Relaxed structures: amorphous Ge14Te78Se8

A learned potential made each cell by melting and quenching, and DFT then relaxed it at 0 K.

A cell of the glass, with its volume free (14 Ge, 8 Se and 78 Te atoms), relaxed in r2SCAN+rVV10:
100
Lattice="15.2664 0 0 0 15.2664 0 0 0 15.2664" pbc="T T T"
Te 8.387 3.056 0.157
Te 6.931 9.729 0.282
Te 14.134 11.761 0.266
Te 7.596 12.435 0.419
Se 3.553 5.147 0.658
Ge 1.2 5.404 0.746
Te 3.888 9.253 0.993
Te 0.897 14.999 1.033
Te 11.735 10.536 1.113
Ge 12.936 4.426 1.177
Se 13.015 6.832 1.384
Te 4.094 1.984 1.517
Ge 10.319 2.015 1.543
Te 2.782 13.052 1.531
Te 15.239 3.237 1.56
Te 0.913 9.295 1.625
Ge 10.578 13.038 1.667
Te 6.796 5.912 2.113
Ge 4.345 6.892 2.151
Ge 14.61 13.326 2.337
Te 4.971 14.826 2.528
Se 11.47 3.616 2.878
Te 0.652 6.881 2.932
Te 9.339 9.313 2.895
Te 9.45 0.279 3.307
Te 8.734 11.983 3.452
Te 12.49 14.068 3.583
Te 6.957 1.498 3.79
Te 13.364 9.937 3.753
Te 1.135 12.587 4.16
Te 3.025 6.469 4.38
Te 7.859 5.723 4.638
Te 11.128 8.701 4.883
Te 0.651 1.016 4.956
Te 3.585 9.8 5.135
Te 4.115 2.62 5.164
Te 5.113 12.093 5.378
Te 0.991 3.622 5.843
Te 14.656 8.595 5.912
Te 7.539 8.716 6.121
Te 14.237 12.667 6.136
Te 7.223 15.138 6.206
Te 13.551 4.511 6.346
Te 6.05 4.341 6.423
Te 9.368 2.606 6.602
Te 4.971 7.967 6.74
Te 3.31 13.659 6.776
Te 11.195 12.194 7.445
Te 11.562 1.15 7.454
Te 0.177 15.208 7.494
Te 10.227 5.072 7.643
Te 0.179 10.639 7.733
Te 5.361 1.565 7.834
Te 1.398 6.572 8.006
Te 7.548 10.946 7.958
Ge 14.143 5.919 8.462
Te 7.866 6.243 8.532
Te 12.483 7.948 8.555
Te 1.342 2.513 8.852
Te 7.507 14.089 9.051
Te 9.943 10.526 9.246
Te 10.701 14.409 9.254
Te 4.071 3.838 9.361
Te 4.382 13.65 9.38
Te 4.647 10.786 9.729
Te 7.32 1.626 10.012
Te 0.923 12.718 10
Te 4.797 7.712 10.327
Te 6.728 4.442 10.448
Ge 2.212 7.117 10.445
Se 13.709 4.96 10.606
Ge 12.099 6.744 10.887
Te 1.669 0.707 11.068
Te 13.731 12.155 11.107
Se 0.906 8.975 11.205
Ge 2.406 10.845 11.151
Te 13.722 1.125 11.288
Te 10.823 1.603 11.284
Te 9.992 5.355 11.666
Se 8.131 8.993 11.804
Te 2.035 5.019 12.038
Te 10.357 12.949 12.717
Te 12.632 8.423 12.817
Te 7.368 12.977 12.829
Ge 6.234 10.167 12.916
Te 4.329 13.703 13.046
Te 13.887 14.199 12.979
Ge 8.597 7.074 13.085
Te 4.583 7.849 13.172
Ge 10.272 0.155 13.399
Te 1.668 2.075 13.47
Te 2.786 11.517 13.654
Te 0.308 6.362 13.785
Te 6.385 5.869 13.906
Te 4.413 2.068 14.029
Se 12.029 4.328 14.226
Te 7.8 0.567 14.254
Ge 11.821 6.688 14.574
Se 9.629 7.309 15.224
Te 12.034 0.809 15.255

A cell of the glass, with its volume free (14 Ge, 8 Se and 78 Te atoms), relaxed in r2SCAN+rVV10:
100
Lattice="15.2853 0 0 0 15.2853 0 0 0 15.2853" pbc="T T T"
Te 6.652 15.003 0.216
Te 10.354 7.1 0.688
Se 6.726 6.811 0.853
Te 9.998 4.142 1
Ge 4.93 5.151 0.981
Ge 4.035 10.862 1.007
Te 14.625 12.742 1.147
Ge 10.277 12.457 1.161
Te 11.38 10.146 1.663
Te 3.75 13.365 1.731
Te 0.023 8.59 1.838
Te 1.849 3.493 1.935
Te 13.236 4.203 1.964
Se 11.676 14.157 2.114
Te 0.377 15.272 2.061
Te 5.845 2.987 2.251
Te 2.922 5.959 2.417
Se 8.313 12.927 2.452
Te 4.25 9.225 3.062
Se 9.06 1.46 3.381
Te 13.399 7.238 3.386
Ge 9.779 14.531 3.514
Te 3.57 2.207 3.725
Te 7.53 5.285 3.834
Ge 1.686 9.262 3.792
Te 8.328 9.487 3.886
Te 5.269 12.206 4.296
Te 9.574 7.173 4.47
Te 0.987 11.655 4.482
Te 14.43 14.859 4.518
Te 11.283 2.413 4.592
Te 5.863 14.804 5.243
Te 0.561 1.742 5.536
Te 1.459 7.489 5.707
Te 14.091 8.226 5.901
Ge 3.149 12.021 5.855
Te 7.847 3.533 5.958
Te 10.243 13.839 5.991
Te 13.689 3.356 6.395
Te 2.504 4.205 6.543
Te 7.131 10.011 6.473
Te 11.23 10.183 6.548
Ge 10.789 1 6.779
Te 2.926 14.434 6.823
Te 5.022 6.549 7.095
Te 13.495 11.786 7.082
Te 7.337 13.975 7.455
Te 10.848 5.269 7.569
Te 3.678 10.253 7.692
Ge 6.096 4.29 7.761
Te 7.51 7.715 7.843
Te 13.049 0.907 8.05
Te 4.159 2.523 8.021
Se 9.03 1.651 8.361
Te 0.77 13.431 8.385
Te 0.789 5.22 8.515
Te 10.586 9.259 9.063
Te 14.814 9.564 9.241
Ge 1.7 11.076 9.19
Te 5.089 14.012 9.222
Te 12.115 6.988 9.298
Te 12.509 13.406 9.252
Ge 9.64 3.789 9.359
Te 2.656 6.774 9.901
Te 9.64 13.286 9.973
Te 7.255 4.587 10.09
Te 1.092 2 10.165
Te 7.605 10.874 10.455
Te 5.123 9.378 10.798
Te 13.321 4.471 11.106
Te 0.426 7.764 11.225
Te 6.814 13.367 11.349
Te 2.288 15.106 11.404
Te 2.686 11.049 11.617
Te 12.311 0.441 11.708
Ge 14.304 2.136 11.727
Te 10.69 3.989 11.744
Te 4.668 1.101 11.944
Se 0.2 12.072 12.434
Te 12.998 8.653 13.149
Te 12.219 12.118 13.103
Ge 5.292 8.652 13.321
Te 10.24 8.113 13.42
Te 7.194 6.866 13.625
Te 4.163 4.726 13.782
Te 9.614 12.678 13.929
Te 8.737 0.901 14.003
Te 3.128 7.325 14.037
Te 15.166 2.073 14.23
Te 0.597 4.959 14.232
Te 13.257 14.718 14.158
Te 7.973 3.51 14.394
Ge 1.137 12.322 14.581
Se 2.799 13.974 14.626
Te 4.66 1.519 14.686
Te 6.084 10.695 14.74
Te 12.17 2.686 15.144
Te 13.499 6.149 15.074
Se 2.082 10.131 15.135
Ge 13.299 10.54 15.124

A cell of the glass, with its volume free (14 Ge, 8 Se and 78 Te atoms), relaxed in r2SCAN+rVV10:
100
Lattice="15.3087 0 0 0 15.3087 0 0 0 15.3087" pbc="T T T"
Te 9.021 0.29 0.554
Te 7.72 4.202 0.595
Te 3.078 14.233 0.603
Te 5.909 14.969 0.667
Te 5.632 8.949 0.864
Ge 3.569 10.553 0.951
Te 0.503 2.441 1.116
Te 13.502 14.982 1.136
Ge 1.632 9.022 1.3
Te 11.804 12.805 1.612
Te 10.029 5.226 1.874
Te 9.359 7.98 2.011
Te 6.007 5.614 2.229
Te 4.22 3.293 2.408
Te 2.304 6.715 2.378
Te 14.923 10.239 2.503
Te 8.161 11.545 2.515
Ge 9.5 13.801 2.468
Te 11.929 8.659 2.81
Te 3.643 12.338 2.881
Se 11.27 1.837 3.01
Te 13.407 5.326 3.027
Te 2.933 0.62 3.296
Ge 14.834 3.158 3.463
Te 5.597 15.221 4.031
Te 13.319 1.227 4.418
Te 6.325 8.815 4.364
Te 9.195 2.241 4.532
Te 9.473 5.138 4.724
Te 0.692 12.584 4.685
Te 3.87 10.089 4.776
Te 8.866 14.477 4.832
Te 1.639 7.585 4.89
Se 1.262 3.606 5.069
Te 6.028 2.421 5.229
Te 10.419 10.289 5.189
Te 12.827 5.427 5.707
Te 13.456 13.021 5.689
Ge 0.153 5.616 5.875
Te 5.104 5.517 6.441
Se 14.341 9.232 6.483
Te 5.024 12.578 6.578
Te 2.442 13.935 6.62
Ge 12.523 10.774 6.763
Te 6.678 7.867 6.928
Te 8.28 11.034 6.95
Te 14.658 2.111 7.577
Te 10.824 1.392 7.769
Te 5.268 1.471 7.848
Te 9.006 5.276 7.791
Te 6.747 14.475 7.957
Te 0.915 6.066 8.414
Te 1.165 11.841 8.413
Te 9.812 12.823 8.444
Ge 14.524 8.083 8.583
Te 4.002 8.814 8.801
Te 3.979 4.958 8.85
Se 12.34 7.192 9.025
Ge 9.618 3.226 9.13
Te 11.653 10.928 9.24
Te 5.338 11.215 9.212
Ge 12.914 1.402 9.305
Te 1.592 1.732 9.273
Te 9.049 8.433 9.868
Te 13.567 14.192 9.874
Te 7.076 6.413 10.189
Te 7.66 1.832 10.387
Te 0.076 9.815 10.381
Te 2.29 13.044 10.605
Te 4.183 0.549 10.699
Ge 0.608 15.067 10.744
Te 2.659 8.597 11.172
Se 12.991 2.71 11.288
Ge 10.79 3.579 11.289
Te 4.947 3.116 11.389
Ge 12.52 6.965 11.419
Te 14.873 5.963 11.933
Te 2.272 3.964 11.958
Te 6.226 10.232 12.134
Te 11.723 14.055 12.249
Se 10.712 5.71 12.337
Te 5.526 7.543 12.329
Te 12.253 9.426 12.286
Te 9.086 9.678 12.309
Te 7.566 13.453 12.295
Te 9.051 2.292 12.777
Te 0.306 0.677 13.145
Se 5.969 15.15 13.36
Te 15.179 12.081 13.759
Ge 13.808 14.255 13.938
Te 3.571 12.007 14.143
Te 3.403 5.185 14.197
Te 9.677 13.297 14.283
Se 0.696 8.735 14.399
Te 14.504 5.955 14.671
Te 4.674 2.815 15.007
Te 13.497 3.443 15.23
Te 11.827 9.094 15.154
Ge 14.218 10.186 15.234
Te 7.258 10.985 15.218

A cell of the glass, with its volume free (14 Ge, 8 Se and 78 Te atoms), relaxed in r2SCAN+rVV10:
100
Lattice="15.2718 0 0 0 15.2718 0 0 0 15.2718" pbc="T T T"
Te 9.285 0.088 0.371
Ge 14.807 4.879 0.359
Te 2.152 5.416 0.715
Te 7.513 10.962 0.69
Te 13.879 7.391 1.158
Te 6.828 5.926 1.336
Te 6.158 13.302 1.358
Te 1.519 12.335 1.558
Te 10.409 12.823 1.6
Ge 5.26 2.159 1.736
Te 3.347 0.376 1.859
Te 11.212 9.963 1.976
Te 14.576 13.965 2.176
Te 0.88 8.89 2.542
Te 15.193 2.748 2.643
Te 10.348 3.668 2.636
Se 4.628 4.248 2.566
Ge 8.957 1.377 2.685
Te 5.21 8.065 2.764
Te 12.535 1.067 3.269
Te 12.718 6.234 3.357
Se 6.736 1.36 3.456
Te 1.736 6.393 3.472
Te 8.395 5.401 3.55
Te 8.84 9.522 3.581
Te 3.33 10.109 3.805
Te 6.085 12.748 4.129
Ge 14.714 4.772 4.507
Te 8.728 12.346 4.491
Te 10.144 0.111 4.618
Ge 0.75 1.387 4.801
Te 0.275 14.05 4.788
Te 3.287 1.404 5.447
Te 13.936 10.099 5.512
Te 12.606 3.019 5.607
Te 4.108 4.099 5.563
Te 5.602 7.174 5.557
Ge 3.52 8.702 6.04
Te 9.87 8.715 6.117
Te 12.023 11.898 6.218
Te 2.56 12.283 6.309
Te 1.336 7.368 6.377
Se 14.726 2.055 6.722
Te 7.027 1.513 7.29
Te 7.938 10.345 7.315
Te 13.437 13.969 7.441
Te 5.287 14.541 7.503
Se 12.432 4.899 7.617
Te 8.4 4.442 7.662
Te 14.187 8.73 7.993
Te 3.96 10.428 7.958
Te 1.819 13.985 8.32
Se 11.025 1.464 8.384
Te 3.745 4.215 8.38
Te 1.082 4.887 8.699
Te 9.244 13.487 8.703
Ge 10.7 3.799 8.757
Te 5.464 6.957 8.919
Ge 8.854 0.752 9.039
Te 11.833 9.595 9.347
Te 6.56 12.907 9.336
Te 7.462 8.862 9.615
Te 10.53 7.191 9.766
Te 6.942 4.728 9.996
Te 12.725 13.163 10.05
Te 0.469 2.555 10.122
Te 1.462 11.75 10.256
Te 1.04 7.687 10.49
Te 4.376 1.15 10.977
Te 12.681 5.958 11.116
Te 8.299 1.994 11.289
Ge 10.573 3.497 11.279
Te 15.024 13.556 11.523
Te 4.312 12.566 11.715
Ge 2.389 2.536 11.893
Te 12.316 1.631 11.975
Te 3.635 4.768 12.286
Te 0.693 9.806 12.352
Te 5.824 9.653 12.528
Te 12.709 9.83 12.466
Ge 1.505 6.208 12.571
Te 9.918 10.389 12.725
Se 10.434 12.892 12.713
Te 7.326 7.207 12.883
Se 14.942 4.789 13.16
Te 6.509 13.619 13.218
Ge 5.144 0.541 13.378
Te 11.504 6.808 13.478
Te 9.875 4.486 13.663
Se 1.383 1.575 13.84
Te 2.374 12.816 14.171
Te 1.926 7.89 14.517
Te 13.477 14.901 14.481
Ge 3.067 0.039 14.577
Te 11.655 2.014 14.622
Te 6.268 2.538 14.624
Ge 11.8 12.921 14.675
Te 13.396 10.882 15.035
Te 8.691 7.743 15.231
Te 5.094 9.736 15.215

A cell of the glass, with its volume free (14 Ge, 8 Se and 78 Te atoms), relaxed in r2SCAN+rVV10:
100
Lattice="15.3086 0 0 0 15.3086 0 0 0 15.3086" pbc="T T T"
Te 4.602 5.883 0.027
Te 14.316 13.133 0.046
Te 10.467 1.047 0.127
Ge 13.26 7.512 0.06
Te 13.504 3.422 0.31
Te 1.843 8.996 0.36
Te 2.698 15.269 0.387
Te 9.377 13.808 0.462
Te 1.327 13.017 1.427
Te 12.112 5.592 1.501
Ge 3.217 7.229 1.73
Te 14.75 8.959 1.698
Se 4.716 11.937 1.762
Ge 2.089 3.574 1.866
Te 6.668 0.102 2.436
Te 11.424 9.436 2.403
Ge 3.997 0.505 2.571
Te 0.124 1.96 2.587
Se 4.206 2.867 2.768
Te 8.538 11.402 3.04
Te 12.202 14.035 3.003
Te 1.635 5.782 3.204
Ge 6.359 12.834 3.21
Te 4.868 8.419 3.404
Te 9.924 7.368 3.467
Te 10.717 3.366 3.925
Te 9.984 15.256 4.219
Te 2.252 11.237 4.317
Se 3.115 14.658 4.393
Te 14.292 3.776 4.475
Te 8.1 3.506 4.567
Se 13.557 10.716 4.865
Ge 9.547 12.768 5.044
Te 2.713 8.606 5.13
Te 6.956 0.858 5.227
Ge 12.062 12.583 5.156
Te 12.814 6.917 5.409
Te 8.735 8.931 5.482
Te 15.184 14.451 5.625
Ge 0.169 11.872 5.711
Te 5.472 13.376 5.658
Te 2.132 2.213 6.132
Te 5.659 6.286 6.24
Te 15.2 7.3 6.786
Te 14.148 2.465 6.89
Te 7.815 12.311 6.968
Te 11.307 2.993 7.07
Te 12.903 14.057 7.129
Te 2.473 4.717 7.253
Te 9.051 6.933 7.409
Te 8.18 2.932 7.49
Te 5.45 3.954 7.689
Ge 11.606 7.354 7.704
Te 3.859 0.843 7.895
Se 0.5 11.278 8.015
Ge 14.461 9.346 8.221
Se 12.101 9.653 8.221
Te 5.935 8.123 8.367
Te 9.333 15.017 8.561
Te 2.079 14.26 8.823
Te 3.28 8.569 9.086
Te 12.558 5.774 9.6
Te 10.482 12.724 9.605
Te 10.882 1.814 9.658
Te 1.101 4.455 9.718
Te 4.437 12.174 9.695
Te 5.927 14.451 10.193
Se 15.282 8.812 10.403
Te 13.99 0.805 10.458
Te 9.221 4.947 10.518
Te 6.487 10.372 10.711
Te 7.045 3.11 10.928
Te 3.123 3.223 11.146
Te 1.328 0.035 11.335
Ge 13.422 7.611 11.28
Te 13.093 11.623 11.548
Te 5.157 5.225 11.578
Te 3.233 7.779 11.77
Te 11.4 9.228 11.761
Ge 14.59 3.108 11.859
Te 9.024 12.015 11.937
Te 8.187 6.966 12.099
Te 4.574 0.169 12.395
Ge 4.956 9.576 12.749
Te 11.998 0.446 13.052
Te 12.137 3.391 13.066
Te 8.525 2.067 13.302
Te 14.6 6.518 13.323
Te 15.164 11.39 13.294
Se 3.886 11.577 13.529
Te 11.156 12.798 13.756
Te 0.288 1.703 13.983
Te 6.65 14.719 14.214
Te 2.332 3.643 14.525
Te 9.279 6.073 14.552
Te 7.806 10.789 14.674
Te 6.148 8.372 14.759
Te 11.25 9.163 14.788
Ge 5.709 12.333 14.894
Te 7.53 3.993 15

A cell of the glass, with its volume free (14 Ge, 8 Se and 78 Te atoms), relaxed in r2SCAN+rVV10:
100
Lattice="15.2986 0 0 0 15.2986 0 0 0 15.2986" pbc="T T T"
Te 7.221 15.11 0.248
Ge 14.799 6.205 0.299
Te 6.096 9.63 0.336
Te 12.295 3.466 0.358
Te 9.314 11.33 0.381
Te 2.174 11.548 0.402
Te 9.091 5.923 1.061
Se 2.748 7.861 1.065
Te 13.548 11.14 1.061
Te 4.558 0.019 1.194
Ge 5.071 7.409 1.262
Ge 12.101 8.913 1.264
Te 1.717 5.386 1.502
Te 0.059 2.747 1.78
Te 10.699 1.325 2.049
Te 8.649 13.477 2
Te 1.246 14.268 2.128
Te 13.199 6.78 2.308
Te 9.773 9.335 2.442
Te 5.329 11.21 2.49
Te 5.485 3.901 2.709
Te 0.819 9.123 3.304
Te 12.733 0.31 3.564
Te 5.925 6.594 3.57
Ge 13.545 11.849 3.561
Te 1.523 1.304 3.716
Te 8.528 1.553 3.951
Se 0.332 12.908 4.103
Te 6.794 9.675 4.296
Te 5.645 14.179 4.378
Te 9.022 4.763 4.481
Te 11.513 13.181 4.525
Te 3.928 3.375 4.947
Te 13.508 3.37 4.934
Te 13.886 9.705 4.947
Te 9.421 7.508 5.175
Te 2.061 7.864 5.35
Te 14.904 5.679 5.658
Ge 11.262 4.44 5.825
Te 3.246 14.223 5.776
Te 7.679 13.111 5.971
Te 10.771 10.511 6.13
Te 9.357 0.197 6.231
Te 3.283 10.174 6.402
Te 11.839 6.918 6.466
Te 5.488 4.801 6.813
Se 6.786 2.581 7.104
Te 5.592 8.867 7.078
Te 3.439 1.184 7.608
Te 1.478 4.601 7.628
Te 10.814 2.773 7.829
Te 0.863 12.937 8.034
Te 12.65 11.381 8.099
Te 14.58 1.317 8.279
Te 8.751 10.433 8.345
Te 14.743 8.414 8.571
Ge 8.389 3.438 8.654
Te 8.134 6.02 8.656
Te 6.769 14.497 8.84
Ge 1.527 15.259 8.893
Te 3.729 8.289 9.24
Te 4.83 12.587 9.289
Ge 0.194 6.045 9.362
Te 10.394 14.569 9.391
Ge 10.538 11.906 9.587
Te 3.559 3.648 9.676
Se 13.501 4.813 9.803
Ge 12.96 15.101 9.916
Te 14.363 12.867 10.31
Ge 14.697 2.869 10.475
Te 5.364 6.876 10.947
Te 13.288 8.629 10.926
Te 5.857 0.808 10.984
Te 7.658 9.828 11.047
Te 8.096 2.365 11.085
Ge 1.823 2.635 11.285
Te 1.895 0.042 11.449
Se 1.318 6.156 11.484
Te 8.758 6.421 11.514
Te 1.937 10.109 11.632
Te 5.622 11.596 11.702
Te 10.845 4.595 11.832
Te 13.102 1.446 11.958
Te 10.099 11.346 12.115
Ge 0.217 8.166 12.183
Te 12.538 12.737 12.919
Te 4.088 7.781 13.24
Te 9.883 0.54 13.357
Te 0.746 11.93 13.356
Te 2.641 3.206 13.683
Ge 10.313 3.133 13.974
Se 14.015 4.617 14.003
Te 11.818 8.086 14.072
Te 9.051 7.81 14.274
Te 5.577 5.811 14.55
Se 15.133 8.366 14.561
Te 1.038 1.307 14.875
Te 11.754 14.522 14.936
Te 4.44 12.993 14.978
Se 8.345 3.764 15.198
